Relaxed structures from a DFT study of these cases:
- tetrakis(dimethylamido)hafnium adsorbed on a full inhibitor layer of diethyl sulfide (bound by Et2S → C4H9S* + ½ H2; 2.7 per nm²) on bare Cu(111)
- the reaction Hf(NMe2)4 → Hf(NMe2)3* + NMe2* (Hf(NMe2)4 = tetrakis(dimethylamido)hafnium) at a full inhibitor layer of diethyl sulfide (bound by Et2S → C4H9S* + ½ H2; 2.7 per nm²) on bare Cu(111)
- the reaction Hf(NMe2)4 → C8H23HfN4* + H* (by C-H scission; Hf(NMe2)4 = tetrakis(dimethylamido)hafnium) at a full inhibitor layer of diethyl sulfide (bound by Et2S → C4H9S* + ½ H2; 2.7 per nm²) on bare Cu(111)
- the reaction [C4H9S]* + Hf(NMe2)4 → NMe2* + [C4H9S]Hf(NMe2)3* (Hf(NMe2)4 = tetrakis(dimethylamido)hafnium) at a full inhibitor layer of diethyl sulfide (bound by Et2S → C4H9S* + ½ H2; 2.7 per nm²) on bare Cu(111)
- tetrakis(dimethylamido)hafnium adsorbed on a full inhibitor layer of diethyl sulfide (bound by Et2S → C4H9S* + ½ H2; 2.7 per nm²), less one molecule per cell, on bare Cu(111)
- the reaction Hf(NMe2)4 → Hf(NMe2)3* + NMe2* (Hf(NMe2)4 = tetrakis(dimethylamido)hafnium) at a full inhibitor layer of diethyl sulfide (bound by Et2S → C4H9S* + ½ H2; 2.7 per nm²), less one molecule per cell, on bare Cu(111)
- the reaction Hf(NMe2)4 → C8H23HfN4* + H* (by C-H scission; Hf(NMe2)4 = tetrakis(dimethylamido)hafnium) at a full inhibitor layer of diethyl sulfide (bound by Et2S → C4H9S* + ½ H2; 2.7 per nm²), less one molecule per cell, on bare Cu(111)
- the reaction [C4H9S]* + Hf(NMe2)4 → NMe2* + [C4H9S]Hf(NMe2)3* (Hf(NMe2)4 = tetrakis(dimethylamido)hafnium) at a full inhibitor layer of diethyl sulfide (bound by Et2S → C4H9S* + ½ H2; 2.7 per nm²), less one molecule per cell, on bare Cu(111)

They can include metastable forms and reference structures, such as a clean host or a free molecule. Learned potentials proposed many of the starting structures, and made any amorphous part.

A slab (C24Cu108H60HfN4S4), relaxed in r2SCAN+rVV10 with the first 54 atoms held:
201
Lattice="13.0813 0 0 -6.5407 11.3288 0 0 0 30" pbc="T T F"
Cu 2.907 0 6
Cu 7.267 0 6
Cu 11.628 0 6
Cu 0.727 1.259 6
Cu 5.087 1.259 6
Cu 9.448 1.259 6
Cu -1.454 2.518 6
Cu 2.907 2.518 6
Cu 7.267 2.518 6
Cu 0.727 3.776 6
Cu 5.087 3.776 6
Cu 9.448 3.776 6
Cu -1.454 5.035 6
Cu 2.907 5.035 6
Cu 7.267 5.035 6
Cu -3.634 6.294 6
Cu 0.727 6.294 6
Cu 5.087 6.294 6
Cu -1.454 7.553 6
Cu 2.907 7.553 6
Cu 7.267 7.553 6
Cu -3.634 8.811 6
Cu 0.727 8.811 6
Cu 5.087 8.811 6
Cu -5.814 10.07 6
Cu -1.453 10.07 6
Cu 2.907 10.07 6
Cu 1.454 0 8.056
Cu 5.814 0 8.056
Cu 10.174 0 8.056
Cu -0.727 1.259 8.056
Cu 3.634 1.259 8.056
Cu 7.994 1.259 8.056
Cu 1.454 2.518 8.056
Cu 5.814 2.518 8.056
Cu 10.174 2.518 8.056
Cu -0.727 3.776 8.056
Cu 3.634 3.776 8.056
Cu 7.994 3.776 8.056
Cu -2.907 5.035 8.056
Cu 1.454 5.035 8.056
Cu 5.814 5.035 8.056
Cu -0.727 6.294 8.056
Cu 3.634 6.294 8.056
Cu 7.994 6.294 8.056
Cu -2.907 7.553 8.056
Cu 1.454 7.553 8.056
Cu 5.814 7.553 8.056
Cu -5.087 8.811 8.056
Cu -0.727 8.811 8.056
Cu 3.634 8.811 8.056
Cu -2.907 10.07 8.056
Cu 1.454 10.07 8.056
Cu 5.814 10.07 8.056
Cu 6.532 1.246 10.057
Cu 10.906 1.226 10.1
Cu 2.182 1.265 10.091
Cu -0.008 2.526 10.09
Cu 4.331 2.506 10.098
Cu 8.717 2.51 10.081
Cu 6.544 3.782 10.096
Cu 10.868 3.763 10.112
Cu -0.01 5.017 10.086
Cu 4.335 5.014 10.098
Cu 8.718 4.997 10.143
Cu -2.175 6.292 10.071
Cu 2.183 6.26 10.096
Cu 6.549 6.265 10.091
Cu 8.724 7.535 10.068
Cu 0.018 7.571 10.118
Cu 4.382 7.568 10.103
Cu -2.171 8.824 10.108
Cu 2.166 8.804 10.116
Cu 6.527 8.8 10.07
Cu -4.373 10.057 10.072
Cu -2.171 11.295 10.114
Cu 2.179 11.288 10.099
Cu 6.511 11.307 10.103
Cu 2.151 3.767 10.164
Cu -0.035 10.031 10.17
Cu 4.346 10.045 10.2
Cu 7.211 0.034 12.052
Cu 0.718 1.245 12.071
Cu 9.427 1.225 12.062
Cu 5.078 1.255 12.104
Cu 7.234 2.485 12.069
Cu 11.607 2.5 12.093
Cu 5.105 3.749 12.096
Cu -1.505 5.054 12.096
Cu -3.606 6.304 12.096
Cu 0.722 6.308 12.072
Cu 5.101 6.257 12.092
Cu -1.44 7.55 12.096
Cu 2.959 7.49 12.056
Cu 7.301 7.518 12.06
Cu -3.638 8.781 12.074
Cu -5.785 10.038 12.087
Cu -3.67 11.314 12.079
Cu 11.61 0.04 12.244
Cu 2.909 2.465 12.2
Cu 0.593 3.789 12.217
Cu 2.942 5.035 12.221
Cu 7.25 5.042 12.219
Cu 2.907 10.01 12.235
Cu 9.459 3.694 12.272
Cu 0.719 8.814 12.319
Cu 5.18 8.751 12.26
Cu -1.548 10.071 12.418
N 1.888 9.471 13.883
S 2.478 3.772 14.148
C 6.056 9.238 14.075
H 7.108 9.583 14.084
H 7.605 0.08 14.161
H 8.062 2.58 14.232
C 8.848 3.349 14.183
C 0.708 3.937 14.237
H 2.754 7.559 14.225
S 7.974 4.909 14.408
H -3.388 8.113 14.424
C -1.827 10.324 14.445
H 3.24 0.56 14.539
H 0.681 6.092 14.521
S 5.118 10.73 14.478
H 0.294 3.033 14.687
C 1.557 10.605 14.73
H -0.988 10.991 14.663
H 0.618 0.616 14.784
C 2.352 8.42 14.779
H -3.98 10.288 14.782
H -0.831 5.281 14.9
H -2.419 6.754 14.95
H 6.735 7.369 14.852
H 10.343 2.063 14.987
C 0.257 5.185 14.968
H 4.995 7.56 14.989
C -3.112 10.914 15.006
H 5.743 5.201 15.125
C 5.943 8.091 15.078
C 9.914 3.043 15.22
H 6.22 3.507 15.154
H 10.73 3.769 15.186
H 2.461 11.038 15.186
C -2.8 7.726 15.267
C -0.243 0.422 15.436
H 1.522 8.045 15.399
S -1.356 8.833 15.401
H 3.142 8.79 15.45
C 6.524 4.514 15.459
H -0.761 1.372 15.589
H 0.888 10.308 15.553
H 4.208 3.689 15.77
C 3.15 3.922 15.872
H 0.525 5.181 16.037
H 6.059 8.413 16.122
H -3.102 11.06 16.104
H 9.525 3.005 16.248
H 3.053 4.969 16.174
H 6.88 1.233 16.304
H 8.639 6.939 16.387
H 2.619 1.937 16.527
C -3.61 7.629 16.539
H -5.797 10.21 16.59
H 5.192 0.945 16.734
C 2.456 2.974 16.826
H 1.377 3.147 16.848
H -4.016 8.602 16.825
C -6.364 11.128 16.754
C 6.772 4.626 16.953
C 6.206 1.02 17.147
H 7.013 5.653 17.232
H 0.819 0.49 17.306
H 7.595 3.985 17.271
H -3.008 7.23 17.364
H 5.851 10.889 17.375
H 8.668 0.03 17.525
H 5.877 4.333 17.513
H 1.069 8.248 17.503
H 6.228 1.884 17.824
H 2.839 3.104 17.843
N 0.052 11.128 17.835
Hf -1.299 9.649 17.878
H 0.683 6.602 18.001
C 1.408 11.206 18.341
C 0.748 7.638 18.357
H 2.42 0.728 18.903
H 4.165 1.022 18.896
N -0.526 8.104 18.884
N -2.921 10.316 18.89
H 1.675 10.289 18.868
H 8.057 0.716 19.041
H -4.95 9.721 19.005
H 1.54 7.694 19.117
H -3.782 8.407 19.177
C 3.385 0.365 19.281
C -3.966 9.456 19.416
H -1.137 6.274 19.738
C -0.975 7.325 20.015
H 3.368 0.466 20.375
H -1.909 7.724 20.411
H -4.031 9.542 20.51
H -0.233 7.339 20.825

A slab (C16Cu108H36S4), relaxed in r2SCAN+rVV10 with the first 54 atoms held:
164
Lattice="13.0813 0 0 -6.5407 11.3288 0 0 0 25" pbc="T T F"
Cu 2.907 0 6
Cu 7.267 0 6
Cu 11.628 0 6
Cu 0.727 1.259 6
Cu 5.087 1.259 6
Cu 9.448 1.259 6
Cu -1.454 2.518 6
Cu 2.907 2.518 6
Cu 7.267 2.518 6
Cu 0.727 3.776 6
Cu 5.087 3.776 6
Cu 9.448 3.776 6
Cu -1.454 5.035 6
Cu 2.907 5.035 6
Cu 7.267 5.035 6
Cu -3.634 6.294 6
Cu 0.727 6.294 6
Cu 5.087 6.294 6
Cu -1.454 7.553 6
Cu 2.907 7.553 6
Cu 7.267 7.553 6
Cu -3.634 8.811 6
Cu 0.727 8.811 6
Cu 5.087 8.811 6
Cu -5.814 10.07 6
Cu -1.453 10.07 6
Cu 2.907 10.07 6
Cu 1.454 0 8.056
Cu 5.814 0 8.056
Cu 10.174 0 8.056
Cu -0.727 1.259 8.056
Cu 3.634 1.259 8.056
Cu 7.994 1.259 8.056
Cu 1.454 2.518 8.056
Cu 5.814 2.518 8.056
Cu 10.174 2.518 8.056
Cu -0.727 3.776 8.056
Cu 3.634 3.776 8.056
Cu 7.994 3.776 8.056
Cu -2.907 5.035 8.056
Cu 1.454 5.035 8.056
Cu 5.814 5.035 8.056
Cu -0.727 6.294 8.056
Cu 3.634 6.294 8.056
Cu 7.994 6.294 8.056
Cu -2.907 7.553 8.056
Cu 1.454 7.553 8.056
Cu 5.814 7.553 8.056
Cu -5.087 8.811 8.056
Cu -0.727 8.811 8.056
Cu 3.634 8.811 8.056
Cu -2.907 10.07 8.056
Cu 1.454 10.07 8.056
Cu 5.814 10.07 8.056
Cu 6.53 1.242 10.068
Cu 10.905 1.229 10.112
Cu 2.182 1.258 10.101
Cu 0 2.532 10.112
Cu 4.334 2.498 10.097
Cu 8.726 2.515 10.09
Cu 6.547 3.776 10.098
Cu 10.875 3.765 10.103
Cu -0.007 5.012 10.101
Cu 4.342 5.019 10.093
Cu 8.714 4.997 10.136
Cu -2.178 6.301 10.109
Cu 2.179 6.262 10.104
Cu 6.546 6.264 10.105
Cu -0.031 7.535 10.114
Cu 8.711 7.537 10.073
Cu 4.364 7.555 10.1
Cu -2.166 8.811 10.149
Cu 2.176 8.796 10.07
Cu 6.509 8.802 10.102
Cu 4.375 10.048 10.142
Cu -4.37 10.06 10.061
Cu -0.021 10.056 10.091
Cu -2.178 11.294 10.115
Cu 2.174 11.317 10.083
Cu 6.515 11.321 10.099
Cu 2.159 3.76 10.161
Cu 0.718 1.242 12.091
Cu 5.091 1.246 12.111
Cu 9.422 1.227 12.098
Cu 7.238 2.469 12.074
Cu 11.618 2.497 12.101
Cu 5.102 3.749 12.081
Cu -1.502 5.036 12.098
Cu 0.718 6.3 12.106
Cu 5.08 6.274 12.097
Cu 9.429 6.302 12.086
Cu 2.88 7.546 12.104
Cu 7.258 7.553 12.09
Cu -3.683 8.812 12.073
Cu 0.738 8.795 12.08
Cu 2.862 10.049 12.089
Cu -5.801 10.069 12.08
Cu -3.646 11.29 12.111
Cu 0.724 11.324 12.104
Cu 11.624 0.005 12.238
Cu 2.915 2.434 12.2
Cu 7.236 5.037 12.232
Cu 2.943 5.059 12.181
Cu 9.461 3.713 12.258
Cu 0.629 3.818 12.259
Cu -1.49 7.522 12.277
Cu 5.069 8.736 12.276
Cu -1.428 10.097 12.286
S 2.652 3.613 14.118
C 9.086 3.518 14.224
C -0.886 9.824 14.208
C 0.904 3.925 14.268
C 5.168 8.922 14.27
H 0.194 9.666 14.326
H 8.526 2.597 14.428
S 7.896 4.87 14.423
H -3.647 9.217 14.448
S 4.857 10.707 14.425
S -1.516 8.134 14.538
H 6.209 8.782 14.581
H 0.419 3.032 14.674
H 1.176 6.024 14.726
H -3.766 7.474 14.694
H 6.202 3.256 14.762
H 3.183 8.257 14.847
H -5.893 10.934 14.85
H 10.995 2.85 14.948
H 5.728 0.486 14.954
H -2.294 4.596 15.005
H 4.432 7.032 14.977
C -3.252 8.376 15.037
C 0.623 5.158 15.105
H -0.435 5.417 15.071
C 4.226 8.096 15.132
H -2.399 11.088 15.141
C 10.274 3.646 15.162
C -1.328 10.883 15.205
H -0.261 1.053 15.279
H 5.732 4.852 15.349
C 6.534 4.108 15.366
C 6.297 11.293 15.379
H 4.312 2.666 15.51
H 2.305 1.167 15.719
C 3.326 3.061 15.757
H 9.993 3.583 16.222
H 0.895 5.023 16.162
H 4.323 8.32 16.203
H -1.075 10.618 16.241
C 2.453 2.008 16.4
H 3.446 3.947 16.384
C -3.452 8.566 16.53
H 1.473 2.407 16.666
H -4.522 8.663 16.736
H 7.715 2.949 16.754
C 6.92 3.696 16.773
C 6.264 10.847 16.828
H -2.951 9.458 16.905
H 6.232 9.758 16.9
H -3.08 7.702 17.084
H 2.924 1.635 17.313
H 6.062 3.25 17.284
H -5.919 11.19 17.35
H 5.39 11.247 17.343
H 7.262 4.549 17.359

A slab (C20Cu108H51HfN4S3), relaxed in r2SCAN+rVV10 with the first 54 atoms held:
187
Lattice="13.0813 0 0 -6.5407 11.3288 0 0 0 27.5" pbc="T T F"
Cu 2.907 0 6
Cu 7.267 0 6
Cu 11.628 0 6
Cu 0.727 1.259 6
Cu 5.087 1.259 6
Cu 9.448 1.259 6
Cu -1.454 2.518 6
Cu 2.907 2.518 6
Cu 7.267 2.518 6
Cu 0.727 3.776 6
Cu 5.087 3.776 6
Cu 9.448 3.776 6
Cu -1.454 5.035 6
Cu 2.907 5.035 6
Cu 7.267 5.035 6
Cu -3.634 6.294 6
Cu 0.727 6.294 6
Cu 5.087 6.294 6
Cu -1.454 7.553 6
Cu 2.907 7.553 6
Cu 7.267 7.553 6
Cu -3.634 8.811 6
Cu 0.727 8.811 6
Cu 5.087 8.811 6
Cu -5.814 10.07 6
Cu -1.453 10.07 6
Cu 2.907 10.07 6
Cu 1.454 0 8.055
Cu 5.814 0 8.055
Cu 10.174 0 8.055
Cu -0.727 1.259 8.055
Cu 3.634 1.259 8.055
Cu 7.994 1.259 8.055
Cu 1.454 2.518 8.055
Cu 5.814 2.518 8.055
Cu 10.174 2.518 8.055
Cu -0.727 3.776 8.055
Cu 3.634 3.776 8.055
Cu 7.994 3.776 8.055
Cu -2.907 5.035 8.055
Cu 1.454 5.035 8.055
Cu 5.814 5.035 8.055
Cu -0.727 6.294 8.055
Cu 3.634 6.294 8.055
Cu 7.994 6.294 8.055
Cu -2.907 7.553 8.055
Cu 1.454 7.553 8.055
Cu 5.814 7.553 8.055
Cu -5.087 8.811 8.055
Cu -0.727 8.811 8.055
Cu 3.634 8.811 8.055
Cu -2.907 10.07 8.055
Cu 1.454 10.07 8.055
Cu 5.814 10.07 8.055
Cu 2.174 1.243 10.082
Cu 10.888 1.244 10.081
Cu 6.533 1.251 10.078
Cu -0.006 2.505 10.085
Cu 4.352 2.506 10.08
Cu 8.717 2.517 10.095
Cu 2.174 3.766 10.089
Cu 6.539 3.785 10.118
Cu 10.869 3.759 10.108
Cu -0.012 5.018 10.08
Cu 4.348 5.026 10.092
Cu -2.2 6.294 10.143
Cu 2.173 6.282 10.082
Cu 6.542 6.28 10.107
Cu -0.028 7.53 10.104
Cu 8.722 7.53 10.105
Cu 4.366 7.564 10.113
Cu 2.183 8.811 10.101
Cu 6.511 8.804 10.101
Cu 4.344 10.043 10.133
Cu -4.366 10.051 10.086
Cu -0.019 10.058 10.095
Cu -2.177 11.298 10.112
Cu 2.175 11.299 10.105
Cu 6.537 11.312 10.082
Cu 8.719 5.005 10.159
Cu -2.167 8.803 10.153
Cu 2.892 -0.001 12.113
Cu 7.245 0.027 12.101
Cu 11.644 0.015 12.086
Cu 0.734 1.245 12.129
Cu 9.451 1.223 12.098
Cu 5.067 1.282 12.109
Cu -1.426 2.472 12.112
Cu 2.888 2.5 12.111
Cu 7.239 2.5 12.105
Cu 0.728 3.747 12.124
Cu 5.048 3.762 12.133
Cu -1.423 4.981 12.096
Cu 2.888 5.007 12.139
Cu 0.731 6.247 12.118
Cu 5.043 6.276 12.112
Cu 2.879 7.503 12.098
Cu 7.238 7.569 12.094
Cu -3.672 8.833 12.121
Cu 0.725 8.78 12.064
Cu -5.812 10.072 12.119
Cu 7.183 5.03 12.213
Cu -3.64 6.306 12.183
Cu -1.434 7.491 12.24
Cu 2.854 10.078 12.217
Cu 9.474 3.653 12.255
Cu 5.094 8.801 12.283
Cu -1.432 10.123 12.252
S 8.557 5.425 14.105
C 4.902 9.189 14.246
C -1.056 9.838 14.207
H 0.754 0.825 14.346
H 4.639 3.074 14.301
C 9.343 3.829 14.275
S -1.845 8.23 14.369
H 0.015 9.687 14.388
S 3.167 9.676 14.432
H 5.483 10.085 14.491
H 2.529 4.501 14.568
H 8.608 3.138 14.694
H -1.729 4.557 14.669
H 0.576 6.352 14.739
H 7.883 0.655 14.774
H 10.381 0.597 14.881
H 4.678 7.146 14.938
H 5.449 0.489 15.018
H 11.102 2.859 15.04
H 6.313 7.788 15.025
H -2.679 11.06 14.969
C 10.627 3.844 15.081
C 5.261 8.041 15.173
H -4.926 10.034 15.153
C -1.62 10.872 15.164
H 1.05 7.968 15.269
C 0.615 1.133 15.406
H 0.712 2.227 15.422
C 4.748 3.271 15.393
C 3.242 11.2 15.441
H 5.296 4.219 15.478
C 0.467 7.088 15.543
H 8.254 7.316 15.504
C 8.387 0.396 15.713
H -0.425 0.886 15.675
C 2.717 4.49 15.662
C 8.486 6.277 15.744
H 5.383 2.474 15.794
C -0.989 7.414 15.782
H 3.246 5.427 15.898
H -1.566 6.508 15.98
N 3.474 3.329 16.061
H 10.467 4.088 16.142
H -3.576 6.255 16.133
H 1.748 4.508 16.165
H 5.108 8.285 16.235
C -5.049 10.383 16.194
H -1.508 10.586 16.221
H 1.236 10.987 16.238
N 1.573 0.493 16.275
H 8.436 1.299 16.328
H 6.479 5.764 16.354
H 3.766 10.935 16.364
H 0.91 6.67 16.451
H 7.057 10.011 16.546
H -1.126 8.092 16.63
C 7.504 5.641 16.702
H 7.7 4.572 16.812
H -4.266 9.91 16.792
Hf 2.751 1.836 17.259
H 7.587 6.102 17.69
H -0.378 2.166 17.759
H 5.895 2.342 18.065
H -0.354 3.904 18.114
H 6.344 0.638 18.261
N 4.274 1.051 18.353
C 0.027 2.92 18.437
N 1.469 2.884 18.445
C 5.645 1.421 18.597
H -2.095 10.296 18.74
H -3.724 10.964 18.908
H 1.727 4.877 19.107
C -2.659 11.184 19.069
H -0.391 2.728 19.438
C 2.024 3.849 19.371
H 3.118 3.812 19.364
H 5.838 1.588 19.668
H -2.516 11.286 20.155
H 1.692 3.666 20.404

A slab (C20Cu108H51HfN4S3), relaxed in r2SCAN+rVV10 with the first 54 atoms held:
187
Lattice="13.0813 0 0 -6.5407 11.3288 0 0 0 27.5" pbc="T T F"
Cu 2.907 0 6
Cu 7.267 0 6
Cu 11.628 0 6
Cu 0.727 1.259 6
Cu 5.087 1.259 6
Cu 9.448 1.259 6
Cu -1.454 2.518 6
Cu 2.907 2.518 6
Cu 7.267 2.518 6
Cu 0.727 3.776 6
Cu 5.087 3.776 6
Cu 9.448 3.776 6
Cu -1.454 5.035 6
Cu 2.907 5.035 6
Cu 7.267 5.035 6
Cu -3.634 6.294 6
Cu 0.727 6.294 6
Cu 5.087 6.294 6
Cu -1.454 7.553 6
Cu 2.907 7.553 6
Cu 7.267 7.553 6
Cu -3.634 8.811 6
Cu 0.727 8.811 6
Cu 5.087 8.811 6
Cu -5.814 10.07 6
Cu -1.453 10.07 6
Cu 2.907 10.07 6
Cu 1.454 0 8.055
Cu 5.814 0 8.055
Cu 10.174 0 8.055
Cu -0.727 1.259 8.055
Cu 3.634 1.259 8.055
Cu 7.994 1.259 8.055
Cu 1.454 2.518 8.055
Cu 5.814 2.518 8.055
Cu 10.174 2.518 8.055
Cu -0.727 3.776 8.055
Cu 3.634 3.776 8.055
Cu 7.994 3.776 8.055
Cu -2.907 5.035 8.055
Cu 1.454 5.035 8.055
Cu 5.814 5.035 8.055
Cu -0.727 6.294 8.055
Cu 3.634 6.294 8.055
Cu 7.994 6.294 8.055
Cu -2.907 7.553 8.055
Cu 1.454 7.553 8.055
Cu 5.814 7.553 8.055
Cu -5.087 8.811 8.055
Cu -0.727 8.811 8.055
Cu 3.634 8.811 8.055
Cu -2.907 10.07 8.055
Cu 1.454 10.07 8.055
Cu 5.814 10.07 8.055
Cu 2.173 1.246 10.081
Cu 6.534 1.245 10.077
Cu 10.892 1.246 10.084
Cu -0.008 2.51 10.089
Cu 4.349 2.506 10.081
Cu 8.719 2.515 10.095
Cu 2.17 3.767 10.093
Cu 6.537 3.782 10.113
Cu 10.871 3.759 10.108
Cu -0.008 5.016 10.087
Cu 4.347 5.028 10.088
Cu 8.705 4.997 10.136
Cu -2.186 6.288 10.102
Cu 2.172 6.284 10.084
Cu 6.542 6.268 10.113
Cu -0.028 7.535 10.108
Cu 8.72 7.546 10.103
Cu 4.366 7.562 10.116
Cu 2.185 8.813 10.105
Cu 6.514 8.802 10.101
Cu -4.359 10.039 10.113
Cu 4.35 10.043 10.141
Cu -0.014 10.061 10.094
Cu -2.179 11.305 10.106
Cu 2.184 11.297 10.115
Cu 6.537 11.313 10.08
Cu -2.177 8.811 10.157
Cu 2.885 0.013 12.107
Cu 7.273 0.029 12.11
Cu 11.645 0.023 12.098
Cu 9.461 1.246 12.105
Cu 0.731 1.25 12.13
Cu 5.071 1.296 12.109
Cu -1.427 2.485 12.121
Cu 2.891 2.505 12.125
Cu 7.242 2.491 12.082
Cu 0.726 3.752 12.137
Cu 5.047 3.766 12.118
Cu -1.434 4.994 12.107
Cu 2.886 5.01 12.141
Cu 0.725 6.255 12.127
Cu 5.042 6.267 12.112
Cu 9.439 6.259 12.084
Cu 2.877 7.503 12.105
Cu 7.248 7.541 12.093
Cu 0.719 8.781 12.076
Cu 7.255 10.079 12.117
Cu 7.203 5.029 12.247
Cu -1.447 7.476 12.209
Cu -3.698 8.81 12.2
Cu 2.869 10.076 12.238
Cu -1.396 10.167 12.218
Cu 9.486 3.715 12.255
Cu 5.113 8.782 12.266
S -2.333 8.454 14.074
C 9.139 3.617 14.229
C 4.986 9.117 14.238
C -1.299 9.9 14.217
H 8.555 2.718 14.446
S 8.008 5.014 14.394
S 3.226 9.501 14.426
H 0.796 3.354 14.491
H -0.303 9.57 14.53
H 5.511 10.052 14.46
H 5.269 3.661 14.574
H 2.972 4.835 14.608
H 7.852 0.362 14.801
H -2.838 11.319 14.794
H -2.119 4.578 14.91
H 4.921 7.072 14.946
H 10.366 0.413 15.002
H 10.969 2.828 15.027
H 6.515 7.832 15.024
H 6.498 2.505 15.088
C -1.863 10.963 15.137
H 0.993 0.508 15.17
H 5.346 0.499 15.16
C 10.34 3.715 15.155
H -0.488 6.51 15.244
C 5.443 8.007 15.169
C 5.936 3.388 15.4
H -3.019 6.684 15.47
H -4.807 10.278 15.533
C 3.224 10.981 15.509
C 0.772 3.52 15.586
C 2.758 4.873 15.695
C -2.344 7.521 15.664
C 8.348 0.132 15.752
H 0.133 4.393 15.776
C 6.856 4.534 15.751
H 2.142 5.772 15.858
H 0.26 2.645 16.021
H 6.303 5.445 15.989
C -5.379 11.112 15.972
N 2.094 3.681 16.149
C -0.951 7.079 16.056
H 10.06 3.781 16.217
H 3.71 5.007 16.215
H 5.276 8.248 16.229
H -1.98 10.606 16.17
H 5.31 3.109 16.255
H -0.305 7.933 16.273
H 1.211 10.709 16.274
H 6.725 10.703 16.278
H 8.355 1.043 16.357
H -2.808 8.173 16.408
H 3.721 10.691 16.438
H 7.502 4.299 16.603
H -0.987 6.447 16.948
N 1.854 0.386 17.086
Hf 2.325 2.299 17.598
H -3.723 9.952 17.762
H 4.99 0.51 18.006
H 6.203 1.794 17.985
C -4.392 10.749 18.124
N 4.219 2.427 18.354
H 1.028 4.949 18.387
C 5.277 1.453 18.475
H 5.451 4.146 18.518
H -5.301 10.263 18.512
H 3.745 4.4 18.918
N 1.029 2.954 19.045
C 4.57 3.681 18.99
H -3.886 11.225 18.975
H -0.487 4.429 19.147
C 0.611 4.332 19.188
H 5.527 1.249 19.528
H 0.743 1.078 19.952
C 0.447 2.123 20.074
H -0.654 2.156 20.051
H 4.799 3.552 20.058
H 0.933 4.764 20.149
H 0.756 2.439 21.083

A slab (C12Cu108H27S3), relaxed in r2SCAN+rVV10 with the first 54 atoms held:
150
Lattice="13.0813 0 0 -6.5407 11.3288 0 0 0 25" pbc="T T F"
Cu 2.907 0 6
Cu 7.267 0 6
Cu 11.628 0 6
Cu 0.727 1.259 6
Cu 5.087 1.259 6
Cu 9.448 1.259 6
Cu -1.454 2.518 6
Cu 2.907 2.518 6
Cu 7.267 2.518 6
Cu 0.727 3.776 6
Cu 5.087 3.776 6
Cu 9.448 3.776 6
Cu -1.454 5.035 6
Cu 2.907 5.035 6
Cu 7.267 5.035 6
Cu -3.634 6.294 6
Cu 0.727 6.294 6
Cu 5.087 6.294 6
Cu -1.454 7.553 6
Cu 2.907 7.553 6
Cu 7.267 7.553 6
Cu -3.634 8.811 6
Cu 0.727 8.811 6
Cu 5.087 8.811 6
Cu -5.814 10.07 6
Cu -1.453 10.07 6
Cu 2.907 10.07 6
Cu 1.454 0 8.056
Cu 5.814 0 8.056
Cu 10.174 0 8.056
Cu -0.727 1.259 8.056
Cu 3.634 1.259 8.056
Cu 7.994 1.259 8.056
Cu 1.454 2.518 8.056
Cu 5.814 2.518 8.056
Cu 10.174 2.518 8.056
Cu -0.727 3.776 8.056
Cu 3.634 3.776 8.056
Cu 7.994 3.776 8.056
Cu -2.907 5.035 8.056
Cu 1.454 5.035 8.056
Cu 5.814 5.035 8.056
Cu -0.727 6.294 8.056
Cu 3.634 6.294 8.056
Cu 7.994 6.294 8.056
Cu -2.907 7.553 8.056
Cu 1.454 7.553 8.056
Cu 5.814 7.553 8.056
Cu -5.087 8.811 8.056
Cu -0.727 8.811 8.056
Cu 3.634 8.811 8.056
Cu -2.907 10.07 8.056
Cu 1.454 10.07 8.056
Cu 5.814 10.07 8.056
Cu 2.174 1.247 10.084
Cu 6.533 1.247 10.077
Cu 10.892 1.247 10.085
Cu -0.007 2.51 10.089
Cu 4.348 2.507 10.083
Cu 8.717 2.514 10.094
Cu 2.17 3.767 10.09
Cu 6.536 3.784 10.116
Cu 10.871 3.758 10.108
Cu -0.008 5.016 10.086
Cu 4.347 5.028 10.088
Cu 8.705 4.996 10.137
Cu -2.186 6.287 10.103
Cu 2.172 6.284 10.082
Cu 6.541 6.269 10.113
Cu -0.027 7.533 10.108
Cu 8.72 7.544 10.102
Cu 4.367 7.563 10.118
Cu 2.185 8.812 10.104
Cu 6.514 8.804 10.101
Cu -4.358 10.04 10.111
Cu 4.349 10.045 10.14
Cu -0.017 10.06 10.097
Cu -2.178 11.306 10.108
Cu 2.182 11.297 10.114
Cu 6.539 11.314 10.082
Cu -2.176 8.812 10.153
Cu 2.885 0.011 12.11
Cu 7.265 0.027 12.109
Cu 11.647 0.023 12.097
Cu 9.46 1.242 12.102
Cu 0.733 1.254 12.134
Cu 5.07 1.298 12.114
Cu -1.423 2.485 12.123
Cu 2.889 2.51 12.129
Cu 7.239 2.492 12.086
Cu 0.727 3.753 12.138
Cu 5.046 3.768 12.124
Cu -1.434 4.991 12.107
Cu 2.885 5.009 12.138
Cu 0.726 6.252 12.127
Cu 5.042 6.269 12.113
Cu 9.44 6.258 12.09
Cu 2.878 7.502 12.105
Cu 7.247 7.545 12.091
Cu 0.718 8.781 12.073
Cu -5.82 10.079 12.118
Cu 7.203 5.032 12.248
Cu -1.448 7.481 12.201
Cu -3.69 8.805 12.194
Cu 2.865 10.075 12.233
Cu -1.412 10.163 12.229
Cu 9.485 3.705 12.251
Cu 5.112 8.793 12.27
S -2.284 8.403 14.11
C 9.124 3.599 14.223
C 4.978 9.151 14.239
C -1.305 9.892 14.225
H 8.488 2.734 14.436
S 8.07 5.056 14.377
S 3.213 9.519 14.424
H -0.29 9.606 14.521
H 5.498 10.086 14.474
H 5.19 4.028 14.728
H 7.81 0.372 14.776
H -2.096 4.468 14.928
H -0.407 6.21 14.924
H 4.929 7.096 14.925
H -2.922 11.183 14.866
H 10.321 0.445 14.969
H 10.911 2.721 15.036
H 6.513 7.872 15.016
H 5.227 0.533 15.081
H 6.318 2.732 15.123
C 10.32 3.633 15.16
C 5.44 8.033 15.161
C -1.895 10.938 15.152
C 5.883 3.663 15.494
H -2.818 6.608 15.547
C 3.191 11.012 15.487
C -2.065 7.395 15.641
C 8.31 0.15 15.727
C 6.949 4.693 15.794
C -0.66 6.849 15.775
H 0.083 7.648 15.819
H 6.518 5.655 16.075
H 10.03 3.707 16.218
H 5.265 8.262 16.222
H -1.896 10.623 16.204
H 8.309 1.062 16.328
H 1.182 10.722 16.252
H 5.306 3.432 16.393
H 3.693 10.741 16.418
H -2.347 8.045 16.471
H 7.614 4.374 16.602
H -0.571 6.255 16.688
